Relaxed point defects in BaScCuTe3 (Cmcm)

Each is one defect in a periodic cell, named by the atoms that it adds and removes. Nearby atoms may have rearranged, and its site needn't be the most stable one. Unless it was free, the lattice is the bulk crystal's, which may come from another functional.

Te in place of one Sc atom (Ba8Cu8Sc7Te25, charge -2, atomic moments summing to 0.6 μB), loosely relaxed in r2SCAN:
48
Lattice="-6.5104 -7.4021 0 4.3403 0 11.0497 -10.8506 7.4021 0" pbc="T T T"
Te -2.778 -2.1 0.509
Te -10.806 -1.885 0.576
Te -6.582 -1.92 0.585
Te -8.107 5.361 0.584
Te -10.917 6.165 0.714
Cu -2.148 -0.578 2.648
Ba -8.679 -3.671 2.661
Cu -15.207 -0.504 2.694
Te -8.639 1.001 2.744
Te -4.327 0.965 2.746
Cu -10.82 -0.468 2.775
Cu -6.487 -0.51 2.789
Te -13.017 0.989 2.766
Ba -10.836 3.627 2.8
Te -6.541 -6.334 2.914
Ba -4.399 -3.767 2.883
Ba -6.414 3.684 2.902
Te -10.782 -1.926 4.94
Te -2.174 -1.945 4.9
Te -8.698 5.473 4.906
Te -6.535 -1.93 4.961
Sc -4.313 0.002 5.504
Sc -8.675 0.06 5.509
Sc -13.002 -0.011 5.552
Sc 0.002 0.037 5.561
Te -4.323 -5.443 6.136
Te -10.835 1.987 6.093
Te -6.467 1.967 6.126
Te -2.212 1.994 6.097
Te -0.101 -1.011 8.25
Te -8.621 -0.899 8.244
Cu -2.204 0.546 8.249
Te -6.528 6.481 8.22
Ba -6.537 -3.697 8.275
Te -4.32 -1.003 8.259
Cu -10.857 0.519 8.267
Cu 2.072 0.456 8.279
Cu -6.436 0.557 8.339
Ba -8.69 3.763 8.254
Ba -4.335 3.861 8.252
Ba -2.161 -3.915 8.462
Te -4.517 -5.436 10.423
Te -10.703 1.966 10.428
Te -2.244 2.005 10.409
Te -6.41 2.077 10.458
Sc -4.341 0.029 11
Sc -0.116 0.124 10.953
Sc -8.578 0.174 10.983

Ba in place of one Te atom (Ba9Cu8Sc8Te23, charge +2), loosely relaxed in r2SCAN:
48
Lattice="-6.5104 -7.4021 0 4.3403 0 11.0497 -10.8506 7.4021 0" pbc="T T T"
Sc -17.305 0.016 0.01
Sc -13.061 0.012 0.041
Sc -8.96 0.21 0.147
Sc -3.979 0.424 0.108
Te -10.843 -1.951 0.629
Te -2.295 -1.876 0.583
Te -8.707 5.482 0.611
Cu -6.57 -0.848 2.441
Cu -2.194 -0.381 2.7
Te -6.531 -6.354 2.762
Cu -15.244 -0.476 2.803
Cu -10.866 -0.525 2.819
Te -8.646 0.91 2.847
Te -13.045 0.968 2.786
Ba -10.855 3.686 2.76
Ba -6.534 3.715 2.797
Te -4.445 0.934 2.85
Ba -8.757 -3.663 2.966
Ba -4.291 -3.669 2.992
Te -2.145 -1.86 4.873
Te -10.885 -1.968 5.012
Te -6.471 -1.926 4.972
Te -8.732 5.453 4.959
Sc -13.027 -0.074 5.503
Sc -0.041 0.017 5.519
Sc -8.623 -0.06 5.581
Sc -4.353 0.014 5.628
Te -10.756 1.869 6.016
Te -4.42 -5.521 6.071
Te -2.198 1.965 6.135
Te -6.485 1.924 6.177
Ba -2.158 -3.801 7.623
Cu -2.182 0.474 8.22
Ba -8.682 3.731 8.214
Ba -6.552 -3.699 8.275
Cu -10.85 0.56 8.262
Cu 2.237 0.581 8.337
Te -6.494 6.46 8.314
Te -8.684 -0.959 8.36
Te 0.049 -0.894 8.41
Cu -6.483 0.504 8.357
Ba -4.337 3.688 8.359
Te -4.299 -1.038 8.474
Te -4.108 -5.193 10.417
Te -10.872 2.027 10.445
Te -2.155 1.791 10.544
Te -6.626 2.042 10.491
Ba -1.97 -2.425 10.783

Ba in place of one Te atom (Ba9Cu8Sc8Te23, charge +4), relaxed in r2SCAN:
48
Lattice="-6.5104 -7.4021 0 4.3403 0 11.0497 -10.8506 7.4021 0" pbc="T T T"
Ba -6.297 -1.853 0.263
Te -8.734 5.433 0.528
Te -10.82 -1.982 0.565
Te -2.356 -1.883 0.562
Te -8.684 0.784 2.642
Te -6.515 -6.438 2.744
Cu -15.198 -0.536 2.72
Te -12.957 0.821 2.733
Te -4.408 0.823 2.666
Ba -10.84 3.655 2.702
Ba -6.562 3.693 2.684
Cu -2.144 -0.515 2.758
Cu -10.818 -0.698 2.859
Ba -4.129 -3.99 3.038
Ba -8.866 -3.887 3.017
Cu -6.541 0.264 3.906
Te -6.479 -2.114 4.829
Te -2.116 -1.969 4.908
Te -8.738 5.405 4.893
Te -10.956 -2.11 5.012
Sc -8.79 -0.206 5.55
Sc -13.056 -0.119 5.491
Sc -0.021 -0.039 5.468
Sc -4.271 -0.115 5.622
Te -10.801 1.803 5.949
Te -4.396 -5.575 6.123
Te -6.52 1.799 6.061
Te -2.21 1.888 6.091
Ba -2.095 -3.817 7.76
Ba -8.734 3.757 8.063
Ba -6.55 -3.743 8.242
Cu -2.2 0.462 8.202
Te -8.711 -1.019 8.306
Cu -6.5 0.429 8.256
Cu -10.829 0.567 8.259
Ba -4.358 3.65 8.276
Te -6.489 6.448 8.299
Te -4.289 -1.078 8.447
Te 0.039 -0.869 8.449
Cu 2.284 0.604 8.429
Te -6.79 2.097 10.328
Te -10.894 2.069 10.432
Te -3.96 -5.03 10.451
Te -2.176 1.689 10.547
Sc -12.94 0.011 11.015
Sc -8.816 -0.009 11.019
Sc -4.867 0.297 10.955
Sc 0.573 0.542 10.973

Ba in place of one Te atom (Ba9Cu8Sc8Te23, charge +3, atomic moments summing to 0.4 μB), loosely relaxed in r2SCAN:
48
Lattice="-6.5104 -7.4021 0 4.3403 0 11.0497 -10.8506 7.4021 0" pbc="T T T"
Sc -17.283 0.019 0.003
Sc -13.101 0.011 0.019
Sc -9.108 0.269 0.022
Sc -3.845 0.502 0.021
Te -10.848 -1.961 0.604
Te -2.317 -1.871 0.582
Te -8.709 5.458 0.574
Cu -15.214 -0.509 2.744
Cu -2.18 -0.401 2.723
Te -6.514 -6.379 2.763
Cu -6.58 -0.723 2.838
Cu -10.894 -0.575 2.805
Te -8.658 0.838 2.763
Te -13.03 0.947 2.768
Te -4.462 0.865 2.797
Ba -10.836 3.698 2.759
Ba -6.56 3.705 2.784
Ba -8.782 -3.769 3.031
Ba -4.267 -3.776 3.078
Te -2.141 -1.872 4.893
Te -8.726 5.455 4.932
Te -10.897 -1.988 5.01
Te -6.472 -2.016 5.058
Sc -13.035 -0.064 5.497
Sc -0.033 0.016 5.503
Sc -8.638 -0.077 5.551
Sc -4.347 -0.005 5.61
Te -10.761 1.861 5.973
Te -4.419 -5.535 6.108
Te -6.485 1.902 6.144
Te -2.199 1.947 6.114
Ba -2.113 -3.806 7.641
Ba -8.71 3.759 8.141
Cu -2.197 0.484 8.226
Ba -6.558 -3.72 8.292
Te -8.689 -0.949 8.335
Cu -6.489 0.521 8.345
Cu -10.823 0.587 8.25
Ba -4.33 3.701 8.295
Te -6.477 6.476 8.309
Te 0.053 -0.842 8.424
Cu 2.272 0.598 8.409
Te -4.306 -1.031 8.472
Te -4.016 -5.091 10.427
Te -10.888 2.07 10.433
Te -6.705 2.111 10.436
Te -2.157 1.678 10.574
Ba -1.953 -2.217 10.902

Ba in place of one Cu atom (Ba9Cu7Sc8Te24, charge +1), loosely relaxed in r2SCAN:
48
Lattice="-6.5104 -7.4021 0 4.3403 0 11.0497 -10.8506 7.4021 0" pbc="T T T"
Sc -13.083 -0.003 0.041
Te -6.464 -2.099 0.297
Te -2.186 -1.972 0.527
Te -10.898 -1.983 0.568
Te -8.686 5.429 0.569
Te -6.478 -6.45 2.734
Ba -10.941 3.925 2.748
Ba -4.327 -3.769 2.75
Ba -8.54 -3.417 2.778
Cu -11.088 -0.676 2.801
Cu -2.045 -0.633 2.766
Cu -15.181 -0.513 2.762
Ba -6.435 -0.145 2.787
Te -13.07 0.975 2.773
Te -9.233 1.132 2.752
Te -3.766 1.285 2.751
Ba -6.532 3.777 2.757
Te -8.681 5.432 4.94
Te -10.895 -2.019 4.995
Te -2.174 -1.962 4.982
Te -6.448 -2.117 5.248
Sc -13.061 -0.016 5.534
Sc 0.049 0.015 5.474
Sc -4.142 0.04 5.641
Sc -8.85 -0.04 5.678
Te -6.518 1.844 5.972
Te -4.337 -5.455 6.097
Te -10.891 1.942 6.095
Te -2.095 1.974 6.175
Ba -2.163 -3.733 8.235
Te 0.009 -0.977 8.224
Cu -6.516 0.518 8.211
Ba -8.69 3.677 8.206
Te -8.688 -1.009 8.34
Te -4.341 -0.977 8.303
Cu -10.85 0.496 8.25
Cu -2.177 0.518 8.333
Cu 2.169 0.5 8.261
Ba -4.351 3.643 8.288
Te -6.506 6.394 8.279
Ba -6.491 -3.763 8.402
Te -4.252 -5.459 10.43
Te -10.836 1.933 10.437
Te -6.588 1.959 10.393
Te -2.192 1.849 10.593
Sc 0.179 0.013 10.896
Sc -12.979 -0.016 11.02
Sc -4.537 0.033 10.964

Ba in place of one Sc atom (Ba9Cu8Sc7Te24, charge -1), loosely relaxed in r2SCAN:
48
Lattice="-6.5104 -7.4021 0 4.3403 0 11.0497 -10.8506 7.4021 0" pbc="T T T"
Sc -8.681 0.001 -0.001
Ba -10.849 7.401 -0.001
Sc -4.38 -0.011 0.061
Te -6.553 -1.97 0.6
Te -10.844 -1.927 0.576
Te -2.422 -2.094 0.71
Te -8.411 5.306 0.67
Ba -8.696 -3.706 2.73
Te -13.008 1.018 2.674
Ba -10.856 3.777 2.718
Cu -2.179 -0.571 2.832
Cu -15.161 -0.501 2.777
Cu -10.839 -0.488 2.755
Cu -6.51 -0.509 2.76
Te -8.671 1.009 2.75
Te -4.329 0.957 2.802
Ba -4.405 -3.748 2.874
Ba -6.425 3.672 2.853
Te -6.539 -6.427 3.037
Te -10.803 -1.942 4.903
Te -6.543 -1.932 4.947
Te -8.696 5.456 4.931
Te -2.18 -2.002 5.02
Sc -13.007 0.032 5.37
Sc -8.701 0.034 5.497
Sc -4.314 -0.034 5.549
Sc -0.012 -0.032 5.678
Te -10.839 2.004 6.023
Te -4.325 -5.459 6.117
Te -6.475 1.934 6.099
Te -2.214 1.944 6.14
Te -6.479 6.428 8.012
Ba -6.602 -3.671 8.194
Te -8.691 -0.961 8.243
Cu -10.839 0.569 8.207
Ba -8.628 3.738 8.175
Ba -2.163 -3.775 8.332
Te -4.35 -1.006 8.297
Cu -6.519 0.508 8.283
Cu -2.181 0.49 8.286
Cu 2.14 0.5 8.274
Ba -4.322 3.701 8.32
Te -0.015 -1.02 8.372
Te -10.603 2.09 10.334
Te -4.609 -5.305 10.381
Te -6.469 1.967 10.446
Te -2.176 1.928 10.467
Sc -8.643 0.01 10.984

Cu in place of one Te atom (Ba8Cu9Sc8Te23, charge +1), relaxed in r2SCAN:
48
Lattice="-6.5104 -7.4021 0 4.3403 0 11.0497 -10.8506 7.4021 0" pbc="T T T"
Sc -4.358 0.03 0.018
Te -10.849 -1.935 0.583
Te -6.509 -1.931 0.575
Te -2.175 -1.9 0.616
Te -8.706 5.513 0.596
Ba -8.64 -3.715 2.736
Te -13.021 0.997 2.741
Ba -6.508 3.722 2.744
Ba -4.383 -3.738 2.75
Cu -15.124 -0.509 2.787
Cu -10.832 -0.507 2.783
Cu -6.489 -0.484 2.765
Cu -2.19 -0.483 2.783
Cu 0.027 0.553 2.753
Te -8.678 0.994 2.755
Te -4.314 1.012 2.758
Ba -10.84 3.766 2.765
Te -10.846 -1.961 4.936
Te -6.506 -1.944 4.929
Te -2.17 -1.92 4.916
Te -8.699 5.488 4.934
Sc -13.006 0.01 5.467
Sc -8.679 0.003 5.508
Sc -4.354 0.017 5.524
Sc -0.013 0.008 5.61
Te -4.373 -5.443 6.046
Te -2.134 1.962 6.047
Te -10.86 1.949 6.118
Te -6.515 1.966 6.078
Cu -2.151 0.541 8.236
Cu 2.169 0.549 8.248
Ba -6.516 -3.686 8.288
Ba -2.177 -3.704 8.255
Te -8.699 -0.961 8.282
Te -4.332 -0.953 8.274
Te 0.014 -0.971 8.294
Cu -10.888 0.542 8.33
Cu -6.524 0.524 8.252
Ba -8.695 3.654 8.29
Ba -4.343 3.682 8.26
Te -6.525 6.428 8.255
Te -2.164 1.961 10.445
Te -4.306 -5.451 10.476
Te -10.893 1.966 10.531
Te -6.507 1.958 10.451
Sc -13.03 -0.001 10.933
Sc -8.662 0.009 11.024
Sc -4.345 0.022 11.041

Cu in place of one Te atom (Ba8Cu9Sc8Te23, charge +3), relaxed in r2SCAN:
48
Lattice="-6.5104 -7.4021 0 4.3403 0 11.0497 -10.8506 7.4021 0" pbc="T T T"
Sc -4.334 0.141 0.161
Te -8.723 5.437 0.404
Te -10.847 -1.909 0.539
Te -6.408 -1.913 0.601
Te -1.924 -1.707 0.853
Cu -15.115 -0.603 2.494
Te -13.113 0.97 2.649
Ba -10.781 3.396 2.628
Ba -8.679 -3.499 2.749
Cu -10.854 -0.464 2.733
Te -8.592 0.898 2.726
Ba -6.573 3.834 2.704
Ba -4.299 -3.619 2.795
Cu -6.369 -0.515 2.797
Te -4.403 1.213 2.833
Cu -2.594 -0.452 2.935
Cu -0.211 -0.961 3.214
Te -8.961 5.679 4.728
Te -10.917 -1.894 4.897
Te -6.464 -1.922 4.97
Te -2.09 -1.833 4.977
Sc -13.003 0.114 5.399
Sc -8.687 0.035 5.494
Sc -4.386 0.096 5.564
Sc -0.021 0.104 5.958
Te -4.374 -5.382 6.054
Te -10.875 2.006 6.064
Te -6.558 2.026 6.064
Te -2.108 2.014 6.087
Te -6.548 6.41 8.09
Te -8.697 -0.934 8.211
Cu -10.908 0.545 8.244
Cu -6.502 0.534 8.202
Ba -4.325 3.68 8.22
Ba -2.167 -3.667 8.282
Te -4.289 -0.914 8.266
Cu -2.096 0.578 8.29
Cu 2.204 0.597 8.257
Ba -8.687 3.62 8.282
Ba -6.491 -3.624 8.354
Te 0.077 -0.958 8.497
Te -6.501 1.946 10.407
Te -4.224 -5.443 10.524
Te -10.861 1.965 10.478
Te -2.139 1.998 10.48
Sc -12.935 0.003 10.689
Sc -8.661 -0.027 10.939
Sc -4.305 0.037 11.003

Cu in place of one Te atom (Ba8Cu9Sc8Te23, charge +2, atomic moments summing to 0.5 μB), loosely relaxed in r2SCAN:
48
Lattice="-6.5104 -7.4021 0 4.3403 0 11.0497 -10.8506 7.4021 0" pbc="T T T"
Sc -4.347 0.064 0.08
Te -8.715 5.462 0.519
Te -10.852 -1.918 0.569
Te -6.483 -1.925 0.592
Te -2.141 -1.92 0.587
Cu -15.116 -0.502 2.621
Cu -2.464 -0.494 2.648
Te -13.047 0.994 2.71
Te -8.646 0.971 2.74
Ba -10.831 3.582 2.674
Ba -6.533 3.792 2.739
Ba -4.357 -3.698 2.767
Ba -8.675 -3.606 2.758
Cu -10.837 -0.475 2.762
Cu -6.472 -0.496 2.783
Te -4.384 1.11 2.777
Cu -0.104 -0.57 3.166
Te -2.046 -1.784 4.816
Te -8.805 5.611 4.847
Te -10.87 -1.91 4.928
Te -6.47 -1.922 4.954
Sc -8.671 0.038 5.505
Sc -12.991 0.068 5.464
Sc -4.349 0.079 5.528
Sc 0.026 0.122 5.822
Te -4.331 -5.369 6.072
Te -10.86 2 6.095
Te -6.522 2.008 6.075
Te -2.117 2.022 6.057
Te -4.293 -0.928 8.248
Cu -6.501 0.533 8.224
Ba -4.331 3.696 8.239
Te -6.536 6.431 8.204
Ba -2.156 -3.692 8.31
Ba -6.499 -3.647 8.337
Te -8.694 -0.934 8.253
Cu -10.901 0.553 8.281
Cu -2.128 0.587 8.25
Cu 2.185 0.586 8.26
Ba -8.69 3.642 8.295
Te 0.033 -0.948 8.385
Te -6.498 1.953 10.43
Te -4.27 -5.457 10.527
Te -10.885 1.94 10.523
Te -2.159 1.979 10.465
Sc -13.005 -0.029 10.886
Sc -8.659 0 10.993
Sc -4.321 0.032 11.023

Cu in place of one Ba atom (Ba7Cu9Sc8Te24, charge -1), relaxed in r2SCAN:
48
Lattice="-6.5104 -7.4021 0 4.3403 0 11.0497 -10.8506 7.4021 0" pbc="T T T"
Sc -6.494 -7.382 0.007
Sc -8.757 0.013 0.049
Sc -4.293 -0.008 0.114
Sc -13.013 0.055 0.081
Te -2.143 -1.953 0.623
Te -6.537 -1.93 0.578
Te -10.868 -1.939 0.678
Te -8.688 5.496 0.681
Te -6.529 -6.449 2.784
Ba -8.804 -3.729 2.782
Ba -4.34 -3.701 2.773
Cu -6.526 -0.59 2.804
Cu -2.302 -0.503 2.799
Te -12.976 1.017 2.821
Te -8.621 0.976 2.793
Te -4.447 0.993 2.8
Ba -10.689 3.699 2.85
Cu -15.119 -0.486 2.881
Cu -10.781 -0.488 2.875
Te -10.886 -2.004 4.974
Te -6.533 -2.026 4.965
Te -2.153 -1.982 4.966
Te -8.654 5.445 5.009
Sc -12.999 -0.067 5.523
Sc -8.726 -0.086 5.488
Sc -4.36 -0.041 5.528
Sc 0.048 -0.041 5.554
Te -4.299 -5.468 6.115
Te -2.173 1.924 6.068
Te -6.569 1.835 6.156
Te -10.831 1.905 6.174
Ba -6.465 -3.778 8.209
Cu -2.189 0.554 8.246
Ba -4.408 3.61 8.17
Ba -2.159 -3.708 8.294
Te -4.328 -0.989 8.332
Te -0.002 -0.94 8.348
Cu 2.187 0.528 8.312
Ba -8.676 3.704 8.276
Te -6.5 6.42 8.328
Te -8.677 -1.076 8.412
Cu -10.813 0.464 8.356
Cu -6.523 0.474 8.359
Te -4.326 -5.431 10.503
Te -10.836 1.982 10.49
Te -6.509 1.99 10.502
Te -2.178 1.972 10.459
Cu -8.702 -2.843 10.666

Cu in place of one Sc atom (Ba8Cu9Sc7Te24, charge -2), loosely relaxed in r2SCAN:
48
Lattice="-6.5104 -7.4021 0 4.3403 0 11.0497 -10.8506 7.4021 0" pbc="T T T"
Sc -13.046 0.029 0.029
Te -2.342 -2.071 0.563
Te -6.538 -1.974 0.554
Te -10.803 -1.929 0.583
Te -8.496 5.406 0.582
Cu -1.466 0.274 0.775
Ba -10.805 3.849 2.601
Te -6.445 -6.507 2.704
Ba -8.641 -3.758 2.714
Cu -15.05 -0.517 2.716
Cu -6.533 -0.53 2.727
Te -4.349 0.942 2.74
Te -8.648 1.021 2.749
Ba -4.348 -3.787 2.753
Cu -10.769 -0.516 2.774
Te -12.921 1.002 2.794
Ba -6.435 3.732 2.756
Cu -2.236 -0.595 2.922
Te -10.78 -1.971 4.941
Te -6.502 -1.963 4.905
Te -8.64 5.457 4.916
Te -2.157 -2.036 4.984
Sc -8.657 0.017 5.519
Sc -4.307 -0.035 5.516
Sc 0.012 -0.008 5.462
Sc -12.969 -0.035 5.613
Te -4.337 -5.459 6.067
Te -6.438 1.944 6.084
Te -2.183 1.936 6.074
Te -10.777 1.979 6.058
Ba -6.545 -3.697 8.192
Te -0.001 -1.023 8.231
Cu -2.146 0.49 8.239
Te -4.284 -1.044 8.267
Te -8.614 -0.944 8.272
Cu -6.406 0.507 8.253
Cu 2.133 0.509 8.253
Cu -10.775 0.561 8.25
Ba -8.584 3.753 8.255
Ba -4.338 3.805 8.322
Ba -2.091 -3.905 8.386
Te -6.475 6.551 8.351
Te -4.526 -5.333 10.371
Te -6.423 1.947 10.439
Te -2.17 1.927 10.413
Te -10.645 2.015 10.422
Sc -4.327 -0.003 11.036
Sc -0.005 -0.032 10.976

Sc in place of one Te atom (Ba8Cu8Sc9Te23, charge +1, atomic moments summing to 1.4 μB), loosely relaxed in r2SCAN:
48
Lattice="-6.5104 -7.4021 0 4.3403 0 11.0497 -10.8506 7.4021 0" pbc="T T T"
Sc -17.292 0.028 0.033
Sc -13.105 0.024 0.059
Sc -9.046 0.125 0.189
Sc -3.946 0.256 0.175
Te -10.952 -1.99 0.636
Te -2.115 -1.92 0.609
Te -8.701 5.442 0.627
Cu -6.486 -0.79 2.125
Ba -4.361 -3.59 2.717
Te -6.507 -6.393 2.805
Ba -8.689 -3.627 2.758
Cu -15.232 -0.523 2.806
Cu -10.905 -0.521 2.81
Cu -2.158 -0.47 2.783
Te -13.076 0.978 2.811
Ba -10.831 3.628 2.782
Ba -6.537 3.667 2.843
Te -8.635 0.843 2.882
Te -4.385 0.913 2.895
Te -6.465 -1.957 4.886
Te -2.176 -2.004 4.916
Te -10.868 -2.022 4.979
Te -8.721 5.409 4.972
Sc -13.022 -0.102 5.513
Sc -0.074 -0.062 5.521
Sc -8.632 -0.125 5.616
Sc -4.329 -0.074 5.636
Te -4.423 -5.595 6.1
Te -10.76 1.826 6.054
Te -2.201 1.941 6.085
Te -6.485 1.845 6.214
Ba -2.134 -3.914 7.878
Cu -2.183 0.47 8.155
Ba -8.71 3.691 8.225
Ba -6.543 -3.775 8.25
Cu -10.817 0.515 8.324
Ba -4.343 3.662 8.338
Te -6.508 6.453 8.323
Te -8.675 -1.022 8.378
Te -0.014 -0.987 8.436
Cu -6.472 0.441 8.419
Cu 2.162 0.565 8.422
Te -4.284 -1.089 8.476
Te -4.105 -5.209 10.471
Sc -2.112 -1.297 10.545
Te -2.167 1.682 10.533
Te -10.87 2.031 10.462
Te -6.655 2.046 10.478

Sc in place of one Te atom (Ba8Cu8Sc9Te23, charge +3), loosely relaxed in r2SCAN:
48
Lattice="-6.5104 -7.4021 0 4.3403 0 11.0497 -10.8506 7.4021 0" pbc="T T T"
Te -10.967 -2.004 0.607
Te -6.658 -1.967 0.556
Te -2.199 -1.891 0.616
Te -8.574 5.497 0.722
Sc -15.758 0.18 2.578
Cu -11.037 -0.541 2.742
Cu -1.082 -0.324 2.714
Ba -8.717 -3.83 2.753
Ba -4.396 -3.244 2.816
Cu -13.443 -1.179 2.82
Cu -6.66 -0.517 2.764
Te -4.291 0.738 2.755
Te -8.874 0.905 2.768
Te -13.084 1.324 2.775
Ba -6.448 3.226 2.766
Ba -10.809 3.812 2.777
Te -8.645 5.626 4.767
Te -11.018 -1.947 4.902
Te -2.138 -1.836 4.866
Te -6.694 -1.923 4.982
Sc -8.803 0.015 5.531
Sc -4.485 0.032 5.572
Sc -0.167 0.04 5.627
Sc -13.002 0.134 5.562
Te -4.501 -5.417 5.911
Te -6.646 1.969 6.14
Te -2.282 1.971 6.068
Te -10.91 2.022 6.221
Ba -2.308 -3.668 8.238
Cu -2.237 0.495 8.234
Cu 2.043 0.588 8.151
Te -6.645 6.446 8.236
Ba -6.662 -3.643 8.252
Te -4.447 -0.961 8.281
Te -0.062 -0.994 8.275
Te -8.849 -0.885 8.325
Cu -6.623 0.531 8.327
Ba -4.45 3.705 8.251
Cu -11.062 0.61 8.452
Ba -8.789 3.644 8.471
Te -4.518 -5.404 10.391
Te -2.284 1.933 10.428
Te -6.533 1.989 10.505
Te -11.087 1.879 10.81
Sc 4.001 0.06 10.871
Sc -8.604 0.036 11.008
Sc -4.429 -0.027 11.047
Sc -0.172 0.009 11.022

Sc in place of one Te atom (Ba8Cu8Sc9Te23, charge +5), loosely relaxed in r2SCAN:
48
Lattice="-6.5104 -7.4021 0 4.3403 0 11.0497 -10.8506 7.4021 0" pbc="T T T"
Sc -13.206 -0.032 0.008
Sc -9.363 0.166 0.107
Sc -3.644 0.397 0.127
Te -10.981 -2.067 0.582
Te -2.194 -1.93 0.602
Te -8.731 5.375 0.568
Te -6.52 -6.418 2.705
Cu -15.233 -0.556 2.74
Te -8.682 0.743 2.736
Cu -10.875 -0.681 2.814
Cu -2.149 -0.526 2.798
Te -13.016 0.858 2.753
Te -4.327 0.949 2.786
Ba -10.837 3.613 2.776
Ba -6.582 3.692 2.829
Ba -4.228 -3.847 2.876
Ba -8.73 -3.673 2.905
Cu -6.498 0.205 3.906
Te -2.122 -1.981 4.947
Te -8.76 5.421 4.938
Te -10.921 -2.094 4.995
Te -6.403 -2.093 4.996
Sc -0.021 -0.011 5.346
Sc -13.05 -0.12 5.48
Sc -8.735 -0.238 5.629
Sc -4.226 -0.078 5.552
Te -10.765 1.757 5.97
Te -4.42 -5.584 6.096
Te -6.493 1.766 6.113
Te -2.178 1.95 6.068
Ba -2.104 -3.948 7.794
Cu -2.174 0.499 8.095
Ba -8.735 3.683 8.09
Ba -6.521 -3.786 8.257
Cu -10.829 0.477 8.264
Cu -6.568 0.453 8.335
Ba -4.388 3.668 8.262
Te -6.532 6.424 8.284
Te -8.691 -1.075 8.354
Cu 2.27 0.635 8.416
Te -4.272 -1.085 8.517
Te 0.032 -0.907 8.503
Sc -2.096 -1.137 10.245
Te -10.872 2.021 10.404
Te -6.767 2.079 10.383
Te -3.997 -5.084 10.454
Te -2.182 1.563 10.598
Sc -12.887 -0.022 10.997

Sc in place of one Te atom (Ba8Cu8Sc9Te23, charge -1), loosely relaxed in r2SCAN:
48
Lattice="-6.5104 -7.4021 0 4.3403 0 11.0497 -10.8506 7.4021 0" pbc="T T T"
Sc -12.962 -0.117 0.027
Sc -8.691 -0.116 0.038
Sc -4.375 -0.117 0.001
Te -8.549 5.263 0.571
Te -6.519 -2.149 0.701
Te -10.849 -2.039 0.667
Te -2.169 -1.98 0.68
Sc -6.46 -5.506 1.501
Cu -0.979 -0.349 2.638
Cu -9.361 6.972 2.573
Te -13.287 0.997 2.724
Cu -11.106 -0.495 2.792
Cu -6.601 -0.522 2.812
Te -8.801 0.906 2.782
Te -4.374 0.886 2.757
Ba -6.514 3.6 2.824
Ba -10.866 3.664 2.769
Ba -8.771 -3.697 3.067
Ba -4.22 -3.386 3.07
Te -8.681 5.532 4.825
Te -2.014 -1.722 4.861
Te -10.908 -1.9 4.984
Te -6.54 -1.875 5.058
Sc 0.082 0.199 5.168
Sc -13.054 0.034 5.464
Sc -4.356 0.092 5.524
Sc -8.704 0.034 5.569
Te -4.313 -5.364 6.149
Te -10.87 1.983 6.149
Te -6.537 1.998 6.143
Te -2.147 1.987 6.18
Te 0.026 -0.921 8.225
Te -6.547 6.348 8.164
Ba -2.137 -3.668 8.304
Te -8.696 -1.004 8.3
Te -4.357 -1.014 8.283
Cu -10.928 0.443 8.273
Cu -6.537 0.482 8.271
Cu -2.198 0.462 8.335
Cu 2.217 0.508 8.326
Ba -6.531 -3.78 8.401
Ba -4.343 3.626 8.351
Ba -8.724 3.689 8.357
Te -10.859 1.826 10.506
Te -2.176 1.826 10.54
Te -6.505 1.866 10.49
Te -4.291 -5.491 10.554
Sc -6.407 7.024 10.943

Sc in place of one Te atom (Ba8Cu8Sc9Te23, charge +2, atomic moments summing to 0.7 μB), loosely relaxed in r2SCAN:
48
Lattice="-6.5104 -7.4021 0 4.3403 0 11.0497 -10.8506 7.4021 0" pbc="T T T"
Sc -17.284 0.019 0.017
Sc -13.114 0.022 0.072
Sc -9.074 0.147 0.228
Sc -3.924 0.286 0.206
Te -10.953 -1.983 0.638
Te -2.122 -1.899 0.624
Te -8.696 5.44 0.619
Cu -6.495 -0.754 2.053
Ba -4.353 -3.61 2.72
Te -6.51 -6.394 2.79
Ba -8.686 -3.621 2.766
Cu -15.227 -0.53 2.804
Cu -10.882 -0.528 2.824
Cu -2.176 -0.459 2.8
Te -13.068 0.968 2.815
Ba -10.84 3.634 2.794
Ba -6.536 3.676 2.844
Te -8.625 0.856 2.885
Te -4.406 0.929 2.896
Te -6.461 -1.972 4.896
Te -2.172 -1.979 4.944
Te -10.863 -2.022 4.993
Te -8.731 5.412 4.977
Sc -13.02 -0.108 5.517
Sc -0.052 -0.041 5.46
Sc -8.628 -0.135 5.632
Sc -4.341 -0.074 5.619
Te -4.421 -5.585 6.1
Te -10.761 1.811 6.051
Te -2.21 1.931 6.085
Te -6.477 1.838 6.215
Ba -2.162 -3.944 7.861
Cu -2.191 0.43 8.11
Ba -6.527 -3.792 8.249
Ba -8.682 3.684 8.222
Cu -10.81 0.509 8.319
Te -6.509 6.446 8.324
Te -8.666 -1.031 8.386
Cu -6.488 0.464 8.416
Cu 2.177 0.579 8.413
Ba -4.362 3.666 8.351
Te -4.299 -1.108 8.526
Te 0.001 -0.995 8.489
Te -4.119 -5.197 10.473
Sc -2.105 -1.306 10.454
Te -2.17 1.666 10.515
Te -10.873 2.035 10.464
Te -6.652 2.042 10.499
